Relaxed structures: I4/mmm TiAl3(101) on F-43m CdTe(110)

7 cells of TiAl3(101) on 4 of CdTe(110), with [10-1] along [1-10]; the film is strained by −1.4% and −2.2% in the plane and +1.1% along its normal. The learned potential PET-MAD placed the film on the substrate, for up to three pairs of terminations. DFT then relaxed up to 6 Å on each side of the interface, with the rest of the substrate held and the rest of the film rigid, and the same atoms of each slab alone.

The strained slab of I4/mmm TiAl3(101) alone (84 Al and 28 Ti atoms), relaxed in r2SCAN+rVV10:
112
Lattice="-9.2304 0 0 -4.6152 -13.0538 0 0 0 26.88" pbc="T T F"
Al -10.458 -12.7 6.907
Al -5.843 -10.837 6.907
Al -10.458 -8.972 6.907
Al -5.843 -7.106 6.907
Al -10.459 -5.241 6.907
Al -5.844 -3.377 6.907
Al -1.228 -1.511 6.907
Ti -7.708 -12.699 7.686
Ti -12.324 -10.834 7.686
Ti -7.708 -8.969 7.686
Ti -3.093 -7.104 7.686
Ti -7.708 -5.239 7.686
Ti -3.093 -3.374 7.686
Ti -7.708 -1.509 7.686
Al -5.022 -12.702 8.604
Al -9.637 -10.837 8.604
Al -5.022 -8.973 8.603
Al -9.637 -7.108 8.603
Al -5.022 -5.243 8.603
Al -9.637 -3.378 8.603
Al -5.022 -1.513 8.603
Al -11.568 -12.7 9.486
Al -6.953 -10.835 9.486
Al -11.568 -8.97 9.486
Al -6.953 -7.105 9.486
Al -2.338 -5.24 9.486
Al -6.953 -3.376 9.486
Al -2.338 -1.511 9.486
Al -8.874 -12.7 10.387
Al -4.258 -10.835 10.387
Al -8.874 -8.97 10.387
Al -4.258 -7.106 10.387
Al -8.874 -5.241 10.386
Al -4.259 -3.376 10.387
Al -8.874 -1.511 10.387
Ti -6.176 -12.7 11.275
Ti -10.791 -10.835 11.275
Ti -6.176 -8.97 11.275
Ti -10.791 -7.105 11.275
Ti -6.176 -5.24 11.275
Ti -1.561 -3.375 11.275
Ti -6.176 -1.51 11.275
Al -12.708 -12.702 12.155
Al -8.093 -10.837 12.155
Al -3.478 -8.972 12.155
Al -8.093 -7.107 12.155
Al -3.478 -5.243 12.154
Al -8.093 -3.378 12.155
Al -3.478 -1.513 12.155
Al -10.005 -12.7 13.034
Al -5.389 -10.835 13.034
Al -10.005 -8.971 13.034
Al -5.389 -7.106 13.034
Al -10.005 -5.241 13.034
Al -5.389 -3.376 13.034
Al -0.774 -1.511 13.034
Al -7.321 -12.703 13.922
Al -11.936 -10.838 13.922
Al -7.321 -8.973 13.922
Al -2.706 -7.108 13.922
Al -7.321 -5.244 13.922
Al -2.706 -3.379 13.922
Al -7.321 -1.514 13.922
Ti -4.627 -12.7 14.798
Ti -9.242 -10.835 14.798
Ti -4.627 -8.97 14.798
Ti -9.242 -7.106 14.798
Ti -4.627 -5.241 14.798
Ti -9.242 -3.376 14.798
Ti -4.627 -1.511 14.798
Al -11.157 -12.701 15.668
Al -6.542 -10.836 15.668
Al -11.157 -8.971 15.668
Al -6.542 -7.107 15.668
Al -1.927 -5.242 15.668
Al -6.542 -3.377 15.668
Al -1.927 -1.512 15.668
Al -8.455 -12.701 16.543
Al -3.839 -10.836 16.543
Al -8.455 -8.971 16.543
Al -3.839 -7.106 16.543
Al -8.455 -5.241 16.543
Al -3.839 -3.376 16.543
Al -8.455 -1.512 16.543
Al -5.76 -12.701 17.409
Al -10.375 -10.836 17.409
Al -5.76 -8.971 17.409
Al -10.375 -7.106 17.409
Al -5.76 -5.242 17.409
Al -10.375 -3.377 17.409
Al -5.76 -1.512 17.409
Ti -12.298 -12.702 18.316
Ti -7.683 -10.837 18.316
Ti -12.298 -8.972 18.316
Ti -7.683 -7.107 18.316
Ti -3.068 -5.242 18.316
Ti -7.683 -3.377 18.316
Ti -3.068 -1.513 18.316
Al -9.509 -12.7 19.185
Al -4.894 -10.835 19.185
Al -9.509 -8.97 19.185
Al -4.894 -7.105 19.185
Al -9.509 -5.24 19.185
Al -4.894 -3.376 19.185
Al -9.509 -1.511 19.185
Al -6.6 -12.7 19.936
Al -11.215 -10.835 19.936
Al -6.6 -8.97 19.936
Al -11.215 -7.105 19.936
Al -6.6 -5.24 19.936
Al -1.985 -3.376 19.936
Al -6.6 -1.511 19.936

The interface (84 Al, 40 Cd, 40 Te and 28 Ti atoms), relaxed in r2SCAN+rVV10:
192
Lattice="-9.2304 0 0 -4.6152 -13.0538 0 0 0 50.4" pbc="T T F"
Te -9.233 -8.013 7.288
Te -4.618 -8.013 7.288
Te -9.233 -1.486 7.288
Te -4.618 -1.486 7.288
Cd -11.542 -9.321 8.094
Cd -6.927 -9.321 8.094
Cd -6.927 -2.794 8.094
Cd -2.311 -2.794 8.094
Cd -9.232 -6.595 9.708
Cd -4.616 -6.595 9.708
Cd -9.232 -0.068 9.708
Cd -4.616 -0.068 9.708
Te -11.541 -11.475 9.836
Te -6.926 -11.475 9.836
Te -6.926 -4.948 9.836
Te -2.31 -4.948 9.836
Cd -11.538 -9.79 12.099
Cd -6.923 -9.79 12.099
Te -9.23 -8.159 12.099
Te -4.615 -8.159 12.099
Cd -6.923 -3.264 12.099
Cd -2.308 -3.264 12.099
Te -9.23 -1.632 12.099
Te -4.615 -1.632 12.099
Te -11.538 -11.422 14.406
Te -6.923 -11.422 14.406
Cd -9.23 -6.527 14.406
Cd -4.615 -6.527 14.406
Te -6.923 -4.895 14.406
Te -2.308 -4.895 14.406
Cd -4.615 0 14.406
Cd 0 0 14.406
Cd -11.538 -9.79 16.714
Cd -6.923 -9.79 16.714
Te -9.23 -8.159 16.714
Te -4.615 -8.159 16.714
Cd -6.923 -3.264 16.714
Cd -2.308 -3.264 16.714
Te -9.23 -1.632 16.714
Te -4.615 -1.632 16.714
Te -11.538 -11.422 19.022
Te -6.923 -11.422 19.022
Cd -9.23 -6.527 19.022
Cd -4.615 -6.527 19.022
Te -6.923 -4.895 19.022
Te -2.308 -4.895 19.022
Cd -4.615 0 19.022
Cd 0 0 19.022
Cd -11.538 -9.79 21.329
Cd -6.923 -9.79 21.329
Te -9.23 -8.159 21.329
Te -4.615 -8.159 21.329
Cd -6.923 -3.264 21.329
Cd -2.308 -3.264 21.329
Te -9.23 -1.632 21.329
Te -4.615 -1.632 21.329
Te -11.538 -11.422 23.637
Te -6.923 -11.422 23.637
Cd -9.23 -6.527 23.637
Cd -4.615 -6.527 23.637
Te -6.923 -4.895 23.637
Te -2.308 -4.895 23.637
Cd -4.615 0 23.637
Cd 0 0 23.637
Cd -6.963 -9.505 25.67
Cd -2.31 -3.096 25.762
Cd -11.39 -9.812 25.924
Te -4.483 -8.232 25.94
Cd -6.816 -3.117 25.879
Te -9.19 -1.618 26.02
Te -9.265 -8.032 26.113
Te -4.541 -1.468 26.075
Te -6.644 -5.445 27.468
Te -11.69 -11.832 27.845
Te -2.45 -5 27.805
Te -6.77 -11.371 27.915
Cd -4.332 -7.711 28.743
Cd -9.114 -6.146 28.66
Cd -4.51 -0.246 28.714
Cd -8.896 -1.885 28.83
Al -6.076 -12.97 30.028
Al -6.058 -9.827 29.992
Al -6.053 -5.657 29.991
Al -1.58 -3.951 30.023
Al -10.593 -11.212 30.071
Al -6.305 -2.126 30.114
Al -10.872 -7.851 30.158
Al -7.923 -7.778 30.877
Al -3.348 -5.777 30.894
Al -7.999 -3.994 30.938
Al -3.338 -2.05 30.888
Al -7.919 -0.019 30.909
Al -8.015 -11.335 31.017
Al -12.622 -9.692 30.999
Ti -5.206 -7.724 31.586
Ti -9.82 -2.008 31.59
Ti -9.84 -5.879 31.713
Ti -5.214 -0.225 31.721
Ti -5.232 -3.914 31.831
Ti -9.834 -9.536 31.91
Ti -5.222 -11.402 31.979
Al -7.135 -5.853 32.599
Al -2.527 -3.937 32.616
Al -11.733 -11.412 32.73
Al -7.131 -9.523 32.702
Al -11.782 -7.69 32.672
Al -7.164 -2.057 32.654
Al -2.527 -0.227 32.657
Al -4.464 -5.845 33.506
Al -9.09 -3.939 33.496
Al -4.442 -2.059 33.535
Al -9.07 -11.431 33.586
Al -4.469 -9.491 33.584
Al -9.047 -7.657 33.553
Al -9.062 -0.26 33.561
Al -6.382 -11.415 34.447
Al -10.983 -5.807 34.399
Al -6.378 -3.956 34.395
Al -1.76 -2.09 34.427
Al -6.366 -0.237 34.448
Al -10.986 -9.528 34.454
Al -6.375 -7.661 34.45
Ti -12.918 -11.413 35.312
Ti -8.294 -9.533 35.325
Ti -3.668 -7.66 35.331
Ti -8.286 -5.805 35.307
Ti -3.677 -3.953 35.288
Ti -8.284 -2.097 35.315
Ti -3.67 -0.234 35.333
Al -10.202 -11.409 36.196
Al -5.587 -9.544 36.196
Al -10.202 -7.679 36.196
Al -5.587 -5.814 36.196
Al -10.202 -3.949 36.196
Al -5.587 -2.084 36.196
Al -0.972 -0.22 36.196
Al -7.51 -11.407 37.082
Al -12.126 -9.542 37.082
Al -7.51 -7.677 37.082
Al -2.895 -5.813 37.082
Al -7.51 -3.948 37.082
Al -2.895 -2.083 37.082
Al -7.51 -0.218 37.082
Al -4.827 -11.41 37.971
Al -9.442 -9.545 37.971
Al -4.827 -7.68 37.971
Al -9.442 -5.815 37.971
Al -4.827 -3.95 37.971
Al -9.442 -2.086 37.971
Al -4.827 -0.221 37.971
Ti -11.356 -11.409 38.83
Ti -6.741 -9.544 38.83
Ti -11.356 -7.679 38.83
Ti -6.741 -5.814 38.83
Ti -2.126 -3.95 38.83
Ti -6.741 -2.085 38.83
Ti -2.126 -0.22 38.83
Al -8.661 -11.409 39.718
Al -4.045 -9.544 39.718
Al -8.661 -7.679 39.718
Al -4.045 -5.814 39.718
Al -8.661 -3.95 39.718
Al -4.045 -2.085 39.718
Al -8.661 -0.22 39.718
Al -5.974 -11.409 40.589
Al -10.589 -9.544 40.589
Al -5.974 -7.679 40.589
Al -10.589 -5.814 40.589
Al -5.974 -3.949 40.589
Al -1.359 -2.085 40.589
Al -5.974 -0.22 40.589
Al -12.522 -11.41 41.509
Al -7.907 -9.545 41.509
Al -3.291 -7.68 41.509
Al -7.907 -5.816 41.509
Al -3.291 -3.951 41.509
Al -7.907 -2.086 41.509
Al -3.291 -0.221 41.509
Ti -9.813 -11.41 42.367
Ti -5.198 -9.545 42.367
Ti -9.813 -7.68 42.367
Ti -5.198 -5.815 42.367
Ti -9.813 -3.95 42.367
Ti -5.198 -2.086 42.367
Ti -0.582 -0.221 42.367
Al -7.048 -11.409 43.182
Al -11.663 -9.544 43.182
Al -7.048 -7.679 43.182
Al -2.432 -5.815 43.182
Al -7.048 -3.95 43.182
Al -2.432 -2.085 43.182
Al -7.048 -0.22 43.182

The strained slab of I4/mmm TiAl3(101) alone (84 Al and 28 Ti atoms), relaxed in r2SCAN+rVV10:
112
Lattice="-9.2304 0 0 -4.6152 -13.0538 0 0 0 26.88" pbc="T T F"
Al -10.934 -11.414 6.93
Al -6.319 -9.549 6.93
Al -10.931 -7.684 6.931
Al -6.318 -5.82 6.931
Al -1.702 -3.955 6.931
Al -6.318 -2.09 6.931
Al -1.702 -0.226 6.93
Al -7.997 -11.414 7.665
Al -3.382 -9.549 7.665
Al -7.997 -7.684 7.666
Al -3.382 -5.82 7.665
Al -7.997 -3.955 7.666
Al -3.382 -2.09 7.665
Al -7.997 -0.226 7.665
Ti -5.202 -11.414 8.524
Ti -9.818 -9.55 8.524
Ti -5.203 -7.685 8.524
Ti -9.818 -5.82 8.525
Ti -5.202 -3.955 8.524
Ti -9.818 -2.09 8.524
Ti -5.203 -0.225 8.524
Al -11.751 -11.415 9.451
Al -7.135 -9.55 9.451
Al -11.75 -7.685 9.451
Al -7.135 -5.82 9.451
Al -2.52 -3.955 9.451
Al -7.135 -2.091 9.451
Al -2.52 -0.226 9.451
Al -9.058 -11.415 10.307
Al -4.443 -9.55 10.307
Al -9.058 -7.685 10.307
Al -4.443 -5.82 10.307
Al -9.058 -3.955 10.307
Al -4.443 -2.091 10.307
Al -9.058 -0.226 10.307
Al -6.345 -11.415 11.194
Al -10.96 -9.55 11.194
Al -6.345 -7.685 11.194
Al -10.96 -5.82 11.194
Al -6.345 -3.955 11.194
Al -1.73 -2.091 11.194
Al -6.345 -0.226 11.194
Ti -12.878 -11.414 12.071
Ti -8.263 -9.55 12.071
Ti -3.648 -7.685 12.071
Ti -8.263 -5.82 12.071
Ti -3.648 -3.955 12.071
Ti -8.263 -2.09 12.071
Ti -3.648 -0.225 12.071
Al -10.175 -11.415 12.951
Al -5.559 -9.55 12.951
Al -10.175 -7.686 12.951
Al -5.559 -5.821 12.951
Al -10.175 -3.956 12.951
Al -5.559 -2.091 12.951
Al -0.944 -0.226 12.951
Al -7.483 -11.414 13.837
Al -12.098 -9.549 13.837
Al -7.483 -7.684 13.837
Al -2.868 -5.819 13.837
Al -7.483 -3.954 13.837
Al -2.867 -2.09 13.837
Al -7.483 -0.225 13.837
Al -4.799 -11.416 14.726
Al -9.414 -9.552 14.726
Al -4.799 -7.687 14.726
Al -9.414 -5.822 14.726
Al -4.799 -3.957 14.726
Al -9.414 -2.092 14.726
Al -4.799 -0.227 14.726
Ti -11.328 -11.416 15.585
Ti -6.713 -9.551 15.585
Ti -11.328 -7.686 15.585
Ti -6.713 -5.821 15.585
Ti -2.098 -3.956 15.585
Ti -6.713 -2.091 15.585
Ti -2.098 -0.227 15.585
Al -8.633 -11.416 16.472
Al -4.018 -9.551 16.472
Al -8.633 -7.686 16.472
Al -4.018 -5.821 16.472
Al -8.633 -3.956 16.472
Al -4.018 -2.092 16.472
Al -8.633 -0.227 16.472
Al -5.946 -11.415 17.343
Al -10.561 -9.551 17.343
Al -5.946 -7.686 17.343
Al -10.561 -5.821 17.343
Al -5.946 -3.956 17.343
Al -1.331 -2.091 17.343
Al -5.946 -0.226 17.343
Al -12.494 -11.417 18.263
Al -7.879 -9.552 18.263
Al -3.263 -7.687 18.263
Al -7.879 -5.822 18.263
Al -3.264 -3.957 18.263
Al -7.879 -2.093 18.263
Al -3.264 -0.228 18.263
Ti -9.785 -11.416 19.121
Ti -5.17 -9.552 19.121
Ti -9.785 -7.687 19.121
Ti -5.17 -5.822 19.121
Ti -9.785 -3.957 19.121
Ti -5.17 -2.092 19.121
Ti -0.555 -0.228 19.121
Al -7.02 -11.416 19.937
Al -11.635 -9.551 19.937
Al -7.02 -7.686 19.937
Al -2.405 -5.821 19.937
Al -7.02 -3.957 19.937
Al -2.405 -2.092 19.937
Al -7.02 -0.227 19.937
